Relaxed surfaces of S2Bi2Te (P321)

Miller indices refer to the conventional cell with roughly a = 10.9 Å, c = 20.4 Å. A slab's termination, or an adsorbate's site, needn't be the most stable one. Unless it was free, the lattice is the bulk crystal's, which may come from another functional.

A (0001) slab (28 Bi, 28 S and 14 Te atoms), relaxed in r2SCAN+rVV10:
70
Lattice="10.9129 0 0 -5.4565 9.4509 0 0 0 31.7348" pbc="T T F"
S 4.681 0.901 7.256
S 0.778 2.249 7.255
S 7.792 3.603 7.256
S 3.897 4.947 7.256
S 0 6.301 7.257
S -3.897 7.652 7.255
S 3.119 9 7.255
Bi 2.343 0.448 8.611
Bi 9.353 1.805 8.611
Bi 5.456 3.15 8.613
Bi 1.556 4.5 8.615
Bi -2.338 5.853 8.615
Bi 4.673 7.197 8.611
Bi 0.782 8.549 8.615
S 0 0 10.443
S 7.021 1.354 10.444
S 3.119 2.694 10.444
S -0.793 4.055 10.431
S 6.23 5.403 10.444
S 2.341 6.736 10.431
S -1.548 8.11 10.431
Bi 4.687 0.905 12.242
Bi 0.774 2.258 12.217
Bi 7.786 3.607 12.242
Bi 3.896 4.939 12.242
Bi 0 6.301 12.248
Bi -3.887 7.652 12.217
Bi 3.114 8.992 12.217
Te 2.331 0.472 14.052
Te 9.339 1.783 14.052
Te 5.456 3.15 14.101
Te 1.547 4.501 14.087
Te -2.332 5.861 14.087
Te 4.699 7.196 14.052
Te 0.785 8.54 14.087
Te 6.242 0.911 17.648
Te 3.125 3.59 17.648
Te 7.003 4.95 17.648
Te 0 6.301 17.634
Te -0.757 2.255 17.682
Te 3.882 7.668 17.682
Te -3.125 8.979 17.682
Bi 8.57 0.459 19.517
Bi 1.569 1.799 19.517
Bi 5.456 3.15 19.487
Bi -1.56 4.512 19.493
Bi 2.329 5.844 19.493
Bi 6.23 7.192 19.517
Bi -0.769 8.546 19.493
S 0 0 21.292
S 3.909 1.341 21.304
S 7.798 2.715 21.304
S 0.773 4.048 21.291
S 4.663 5.396 21.304
S -2.338 6.757 21.291
S 1.564 8.097 21.291
Bi 6.238 0.902 23.119
Bi -0.784 2.254 23.124
Bi 3.119 3.597 23.119
Bi 7.013 4.951 23.119
Bi 0 6.301 23.122
Bi 3.897 7.645 23.124
Bi -3.113 9.003 23.124
S 8.576 0.451 24.48
S 1.559 1.798 24.48
S 5.456 3.15 24.478
S -1.56 4.504 24.479
S 2.336 5.848 24.479
S 6.234 7.201 24.48
S -0.776 8.55 24.479

A (0001) slab (28 Bi, 28 S and 14 Te atoms), relaxed in r2SCAN+rVV10:
70
Lattice="10.9129 0 0 -5.4565 9.4509 0 0 0 31.3349" pbc="T T F"
Te 6.232 0.899 7.259
Te -0.776 2.249 7.257
Te 3.119 3.604 7.259
Te 7.018 4.948 7.259
Te 0 6.301 7.257
Te 3.897 7.654 7.257
Te -3.12 8.999 7.257
Bi 8.574 0.445 9.094
Bi 1.555 1.803 9.094
Bi 5.456 3.15 9.083
Bi -1.554 4.499 9.095
Bi 2.337 5.856 9.095
Bi 6.241 7.202 9.094
Bi -0.783 8.547 9.095
S 0 0 10.888
S 3.895 1.351 10.898
S 7.796 2.698 10.898
S 0.795 4.054 10.88
S 4.679 5.403 10.898
S -2.343 6.735 10.88
S 1.548 8.113 10.88
Bi 6.231 0.907 12.724
Bi -0.778 2.263 12.698
Bi 3.127 3.601 12.724
Bi 7.012 4.943 12.724
Bi 0 6.301 12.733
Bi 3.886 7.646 12.698
Bi -3.108 8.993 12.698
S 8.581 0.486 14.044
S 1.587 1.776 14.044
S 6.201 7.189 14.044
S 5.456 3.15 14.102
S -1.545 4.507 14.089
S 2.326 5.859 14.089
S -0.78 8.536 14.089
S 4.676 0.915 17.246
S 7.782 3.592 17.246
S 3.911 4.944 17.246
S 0 6.301 17.233
S 0.745 2.262 17.291
S -3.87 7.675 17.291
S 3.125 8.965 17.291
Bi 2.349 0.457 18.636
Bi 9.343 1.805 18.636
Bi 5.456 3.15 18.602
Bi 1.556 4.508 18.611
Bi -2.33 5.85 18.611
Bi 4.678 7.188 18.636
Bi 0.774 8.544 18.611
S 0 0 20.447
S -0.778 4.048 20.436
S 2.339 6.753 20.436
S -1.562 8.1 20.436
S 7.004 1.338 20.455
S 3.113 2.716 20.455
S 6.252 5.396 20.455
Bi 4.673 0.904 22.24
Bi 0.784 2.248 22.241
Bi 7.794 3.595 22.24
Bi 3.903 4.952 22.24
Bi -3.901 7.648 22.241
Bi 3.117 9.006 22.241
Bi 0 6.301 22.252
Te 2.336 0.452 24.078
Te 9.353 1.797 24.078
Te 5.456 3.15 24.078
Te 1.562 4.503 24.076
Te -2.337 5.847 24.076
Te 4.68 7.202 24.078
Te 0.776 8.552 24.076
